Relaxed point defects in SbBe2As3Si2 (Pmma)

Each is one defect in a periodic cell, named by the atoms that it adds and removes. Nearby atoms may have rearranged, and its site needn't be the most stable one. Unless it was free, the lattice is the bulk crystal's, which may come from another functional.

One interstitial H atom (As48Be32HSb16Si32, charge -1), loosely relaxed in r2SCAN:
129
Lattice="7.7198 -7.7147 0 7.7198 7.7147 0 0 0 21.7299" pbc="T T T"
Sb 4.829 -3.843 1.002
Sb 8.704 -3.842 1.001
Sb 0.982 0.021 0.991
Sb 4.81 -0.001 0.97
Sb 8.696 0.009 0.991
Sb 12.528 0.027 0.97
Sb 4.839 3.872 1.017
Sb 8.688 3.872 1.013
Be 8.697 -5.77 2.396
Be 4.832 -1.913 2.387
Be 8.698 -1.914 2.397
Be 12.558 -1.88 2.377
Be 4.837 1.907 2.376
Be 8.712 1.926 2.388
Be 12.552 1.94 2.386
Be 8.714 5.818 2.388
As 6.76 -5.755 3.548
As 6.76 -1.929 3.547
As 6.778 1.838 3.507
As 6.78 5.905 3.508
As 2.91 -1.924 3.555
As 10.632 -1.9 3.556
As 2.911 1.933 3.556
As 10.631 1.952 3.553
H 5.069 3.874 3.867
Si 6.354 3.872 4.729
Si 6.745 -3.842 4.981
Si 10.657 -3.841 4.988
Si 2.896 0.007 4.976
Si 6.771 -0.011 4.976
Si 10.615 0.024 4.979
Si 14.493 0.041 4.975
Si 10.56 3.871 5.007
As 8.569 3.872 6.269
As 4.812 -3.843 6.385
As 8.675 -3.844 6.37
As 0.972 0.014 6.401
As 4.831 0.013 6.392
As 8.689 0.015 6.402
As 12.552 0.016 6.39
As 4.779 3.872 6.501
Be 8.671 1.994 7.537
Be 8.671 5.75 7.537
Be 8.682 -5.764 7.584
Be 4.82 -1.919 7.586
Be 8.681 -1.922 7.584
Be 12.536 -1.896 7.623
Be 4.817 1.925 7.623
Be 12.538 1.948 7.586
As 6.75 -5.77 8.777
As 2.877 -1.92 8.759
As 6.751 -1.912 8.779
As 10.601 -1.906 8.79
As 2.883 1.935 8.791
As 6.761 1.946 8.777
As 10.596 1.954 8.76
As 6.76 5.804 8.776
Si 6.752 -3.842 10.209
Si 10.613 -3.842 10.215
Si 2.879 0 10.209
Si 6.755 0.019 10.21
Si 10.602 0.031 10.205
Si 14.473 0.015 10.209
Si 6.753 3.875 10.208
Si 10.609 3.875 10.198
Si 4.819 -3.839 11.533
Si 8.682 -3.838 11.542
Si 0.957 0.013 11.545
Si 4.817 0.014 11.53
Si 8.681 0.021 11.544
Si 12.536 0.021 11.532
Si 4.826 3.875 11.54
Si 8.684 3.874 11.538
As 8.685 -5.77 12.975
As 4.822 -1.912 12.971
As 8.685 -1.91 12.977
As 12.542 -1.908 12.971
As 4.821 1.941 12.969
As 8.682 1.947 12.978
As 12.543 1.947 12.97
As 8.682 5.799 12.978
Be 6.753 -5.771 14.159
Be 2.894 -1.915 14.161
Be 6.753 -1.914 14.159
Be 10.616 -1.913 14.163
Be 2.895 1.943 14.162
Be 6.75 1.942 14.159
Be 10.615 1.943 14.161
Be 6.751 5.802 14.16
As 6.752 -3.843 15.358
As 10.617 -3.843 15.361
As 2.896 0.014 15.362
As 6.753 0.014 15.362
As 10.615 0.015 15.364
As 14.476 0.016 15.362
As 6.749 3.872 15.354
As 10.616 3.871 15.361
Si 4.826 -3.842 16.78
Si 8.684 -3.842 16.774
Si 0.966 0.017 16.781
Si 4.825 0.015 16.783
Si 8.684 0.015 16.78
Si 12.547 0.017 16.781
Si 4.827 3.874 16.779
Si 8.68 3.874 16.771
As 8.687 -5.765 18.209
As 4.827 -1.916 18.213
As 8.688 -1.918 18.208
As 12.548 -1.913 18.211
As 4.829 1.946 18.211
As 8.683 1.95 18.204
As 12.546 1.947 18.213
As 8.683 5.797 18.205
Be 6.76 -5.77 19.378
Be 2.89 -1.924 19.369
Be 6.761 -1.918 19.377
Be 10.618 -1.92 19.373
Be 2.899 1.949 19.372
Be 6.76 1.945 19.378
Be 10.609 1.951 19.368
Be 6.759 5.799 19.377
Sb 2.889 0.01 20.736
Sb 10.608 0.018 20.737
Sb 6.759 -3.844 20.769
Sb 10.634 -3.843 20.768
Sb 6.76 0.012 20.758
Sb 14.477 0.015 20.76
Sb 6.759 3.873 20.765
Sb 10.617 3.87 20.769
